Relaxed point defects in CdBeTe2 (Pna21)

Each is one defect in a periodic cell, named by the atoms that it adds and removes. Nearby atoms may have rearranged, and its site needn't be the most stable one. Unless it was free, the lattice is the bulk crystal's, which may come from another functional.

Li in place of one Cd atom (Be24Cd23LiTe48, charge -1), relaxed in r2SCAN+rVV10:
96
Lattice="-7.3258 -8.611 -7.0442 -7.3258 8.611 -7.0442 14.6516 0 -7.0442" pbc="T T T"
Cd -0.639 -1.055 -17.69
Cd 3.023 -3.253 -17.615
Be -4.188 1.088 -17.596
Be 3.131 1.079 -17.632
Te 0.779 1.27 -16.898
Te 0.426 -3.408 -16.527
Te -3.212 -0.882 -16.527
Te 4.09 -0.881 -16.519
Cd 4.406 -5.368 -14.07
Be 0.554 -3.218 -14.076
Be -3.115 -1.083 -14.075
Be 4.205 -1.085 -14.07
Cd -6.678 1.074 -14.09
Cd 0.655 1.067 -14.108
Cd -3.007 3.247 -14.104
Cd 4.318 3.246 -14.102
Be 0.547 5.394 -14.07
Be -10.469 -1.051 -14.044
Te 2.904 -3.05 -13.384
Te -4.432 -3.031 -13.367
Te -8.103 -1.259 -13.378
Te -0.768 -1.268 -13.375
Te 6.554 -1.26 -13.378
Te 2.891 5.577 -13.375
Te 6.585 7.401 -13.425
Te 3.255 -7.726 -13
Te -0.424 -5.182 -12.996
Te 6.985 -5.239 -13.016
Te -11.513 0.868 -13.012
Te -4.087 0.886 -13
Te 3.237 0.885 -12.995
Te -7.77 3.428 -13.004
Te -0.428 3.425 -12.994
Te 6.9 3.427 -12.997
Be 6.807 -5.377 -10.591
Cd -4.313 -3.249 -10.555
Cd 3.017 -3.247 -10.583
Cd 10.354 -3.239 -10.587
Cd -7.975 -1.058 -10.572
Cd -0.646 -1.056 -10.571
Cd 6.687 -1.06 -10.577
Be -7.861 3.229 -10.552
Cd -4.319 5.375 -10.556
Cd 3.023 5.376 -10.575
Cd -0.659 7.556 -10.57
Be -7.83 -5.419 -10.535
Be -0.536 -5.388 -10.541
Be -4.196 1.089 -10.546
Be 3.132 1.088 -10.545
Be 10.464 1.088 -10.538
Be -0.533 3.224 -10.543
Be 6.796 3.227 -10.547
Te 0.787 -7.34 -9.852
Te 4.455 -5.57 -9.862
Te -6.544 1.277 -9.854
Te 8.109 1.274 -9.854
Te -10.21 3.029 -9.86
Te -2.882 3.04 -9.851
Te 4.445 3.04 -9.85
Te -2.878 -5.576 -9.841
Te 0.784 1.273 -9.847
Te -6.901 -3.414 -9.469
Te 0.436 -3.416 -9.471
Te 7.766 -3.42 -9.476
Te -3.23 -0.88 -9.472
Te 4.095 -0.887 -9.478
Te 11.43 -0.885 -9.481
Te -6.907 5.198 -9.48
Te 0.437 5.195 -9.475
Te -3.241 7.74 -9.469
Li -6.683 -7.545 -7.031
Cd -3.052 -5.423 -7.023
Be -6.793 -3.235 -7
Be 0.538 -3.215 -7.016
Be -3.111 -1.084 -7.016
Be 4.203 -1.081 -7.024
Be 11.571 -1.095 -7.018
Cd -6.67 1.07 -7.047
Cd 0.65 1.062 -7.041
Cd 7.997 1.07 -7.049
Cd 4.317 3.247 -7.048
Cd -3.01 3.253 -7.043
Be -6.812 5.422 -7.017
Be 0.542 5.4 -7.02
Te -4.427 -3.035 -6.342
Te 2.889 -3.037 -6.325
Te -0.768 -1.264 -6.309
Te 6.554 -1.263 -6.334
Te -4.445 5.574 -6.332
Te 3.238 0.887 -5.953
Te -0.422 3.428 -5.951
Te -4.084 0.886 -5.95
Cd -0.605 -0.99 -3.495
Be 3.087 1.1 -3.493
Te -2.869 3.032 -2.796
Te 0.798 1.302 -2.705
